Relaxed point defects in WCTi (P4/nmm)

Each is one defect in a periodic cell, named by the atoms that it adds and removes. Nearby atoms may have rearranged, and its site needn't be the most stable one. Unless it was free, the lattice is the bulk crystal's, which may come from another functional.

Cu in place of one Ti atom (C20CuTi19W20), relaxed in r2SCAN:
60
Lattice="-9.5101 -3.17 0 3.17 -9.5101 0 3.17 6.34 7.5058" pbc="T T T"
W -5.543 -11.885 0.652
W -5.538 -8.718 0.66
W -2.372 -8.712 0.654
W 0.8 -8.709 0.66
W -5.54 -5.547 0.654
W -2.373 -5.545 0.697
W 0.794 -5.544 0.654
W -5.546 -2.381 0.66
W -2.375 -2.378 0.654
W 0.791 -2.372 0.66
C 0.796 0.795 2.635
C -5.541 -8.73 2.704
C -2.373 -8.72 2.698
Ti -3.956 -7.136 2.741
Ti -0.783 -7.127 2.741
C -5.548 -5.545 2.698
C -2.373 -5.545 2.721
C 0.801 -5.545 2.698
Ti -3.964 -3.963 2.741
Ti -0.791 -3.955 2.741
Ti 2.382 -3.96 2.738
C -5.558 -2.378 2.704
C -2.374 -2.371 2.698
C 0.794 -2.36 2.704
Ti -3.958 -0.79 2.738
C -2.358 0.797 2.704
Ti 2.379 -7.127 2.762
Ti -7.126 -3.964 2.762
Ti -7.125 -0.787 2.762
Ti -0.791 -0.792 2.762
Cu 0.797 0.794 4.716
C -3.959 -7.127 4.813
C -0.791 -7.13 4.813
Ti 3.965 -5.551 4.77
Ti -2.373 -5.545 4.778
Ti 0.776 -5.524 4.77
C -3.955 -3.96 4.813
C -0.788 -3.963 4.813
C 2.382 -3.96 4.811
Ti -5.549 -2.373 4.769
Ti -2.394 -2.396 4.77
Ti 0.799 -2.37 4.769
Ti 3.987 -2.396 4.77
C -3.958 -0.79 4.811
C -0.826 -0.828 4.822
C 2.42 -0.828 4.822
Ti -5.522 0.816 4.77
Ti -2.368 0.793 4.769
C -0.827 2.418 4.822
C 2.419 2.418 4.821
W -0.771 -0.771 6.819
W 2.363 -0.773 6.819
W -0.769 2.362 6.819
W 2.364 2.361 6.819
W -3.963 -3.95 6.855
W -0.778 -3.956 6.855
W 2.382 -3.96 6.852
W -3.958 -0.79 6.852
W -3.954 2.37 6.855
W 2.372 5.545 6.855

Cu in place of one W atom (C20CuTi20W19), relaxed in r2SCAN:
60
Lattice="-9.5101 -3.17 0 3.17 -9.5101 0 3.17 6.34 7.5058" pbc="T T T"
W -2.413 -8.753 0.639
W 0.828 -5.583 0.639
W -5.583 -5.513 0.639
W -2.378 -5.548 0.645
W -2.343 -2.342 0.639
W -5.552 -8.742 0.654
W 0.817 -8.722 0.654
W -5.572 -2.373 0.654
W 0.797 -2.353 0.654
Cu -8.718 -2.378 0.891
C -5.549 -8.731 2.696
C -2.377 -8.722 2.685
Ti 2.404 -7.158 2.746
Ti -3.968 -7.145 2.726
Ti -0.78 -7.138 2.726
C -5.552 -5.548 2.685
C -2.378 -5.548 2.676
C 0.797 -5.548 2.685
Ti -3.975 -3.957 2.726
Ti -0.787 -3.95 2.726
Ti 2.378 -3.963 2.738
Ti -7.159 -3.937 2.746
C -5.561 -2.376 2.696
C -2.378 -2.373 2.685
C 0.794 -2.364 2.696
Ti -7.158 -0.819 2.746
Ti -3.963 -0.793 2.738
Ti -0.767 -0.766 2.746
C -2.364 0.791 2.696
C 0.793 0.793 2.804
Ti -2.378 -5.548 4.716
C -3.967 -7.138 4.797
C -0.787 -7.137 4.797
Ti 3.962 -5.551 4.775
Ti 0.789 -5.546 4.758
C -3.968 -3.958 4.797
C -0.788 -3.957 4.797
C 2.378 -3.963 4.799
Ti -5.551 -2.377 4.775
Ti -2.379 -2.382 4.758
Ti 0.793 -2.374 4.775
Ti 3.967 -2.379 4.758
C -3.963 -0.793 4.799
C -0.795 -0.793 4.818
C 2.378 -0.795 4.818
Ti -5.546 0.797 4.758
Ti -2.374 0.792 4.775
Ti 0.793 0.793 4.797
C -0.793 2.38 4.818
C 2.38 2.378 4.818
W -3.913 -4.014 6.824
W -0.844 -4.012 6.824
W 2.378 -3.963 6.837
W -3.963 -0.793 6.837
W -4.012 2.429 6.824
W 2.429 5.597 6.824
W -0.809 -0.799 6.856
W 2.384 -0.809 6.856
W -0.799 2.394 6.856
W 2.394 2.384 6.856

Cu in place of one C atom (C19CuTi20W20), relaxed in r2SCAN:
60
Lattice="-9.5101 -3.17 0 3.17 -9.5101 0 3.17 6.34 7.5058" pbc="T T T"
W -5.548 -11.888 0.433
W -5.553 -8.73 0.665
W -2.36 -8.706 0.657
W 0.805 -8.723 0.665
W -5.536 -5.565 0.657
W -2.378 -5.548 0.664
W 0.781 -5.53 0.657
W -5.56 -2.372 0.665
W -2.395 -2.389 0.657
W 0.798 -2.365 0.665
C -5.551 -8.709 2.7
C -2.355 -8.697 2.706
Ti -3.964 -7.118 2.727
Ti -0.807 -7.134 2.727
Ti 2.262 -7.016 2.74
C -5.527 -5.57 2.706
C -2.378 -5.548 2.698
C 0.772 -5.525 2.706
Ti -7.017 -4.079 2.74
Ti -3.948 -3.961 2.727
Ti -0.791 -3.977 2.727
Ti 2.378 -3.963 2.739
C -5.539 -2.374 2.7
C -2.4 -2.398 2.706
C 0.796 -2.386 2.7
Ti -0.909 -0.908 2.74
Ti -3.963 -0.793 2.739
Ti -7.016 -0.677 2.74
C -2.386 0.789 2.7
Cu 0.793 0.793 2.742
C -3.961 -7.138 4.79
C -0.788 -7.131 4.79
Ti 3.961 -5.56 4.762
Ti -2.378 -5.548 4.771
Ti 0.792 -5.538 4.78
C -3.967 -3.964 4.79
C -0.794 -3.958 4.79
C 2.378 -3.963 4.812
Ti -5.56 -2.376 4.762
Ti -2.387 -2.378 4.78
Ti 0.794 -2.365 4.762
Ti 3.963 -2.387 4.78
C -3.963 -0.793 4.812
C -0.809 -0.81 4.804
C 2.395 -0.809 4.804
Ti -5.538 0.793 4.78
Ti -2.365 0.791 4.762
C -0.81 2.394 4.804
C 2.394 2.395 4.804
Ti 0.793 0.793 5.075
W 2.378 -3.963 6.848
W -3.981 -3.948 6.81
W -0.778 -3.945 6.81
W -3.963 -0.793 6.848
W -3.945 2.363 6.81
W 2.363 5.53 6.81
W -0.803 -0.807 6.857
W 2.392 -0.803 6.857
W -0.807 2.388 6.857
W 2.388 2.392 6.857
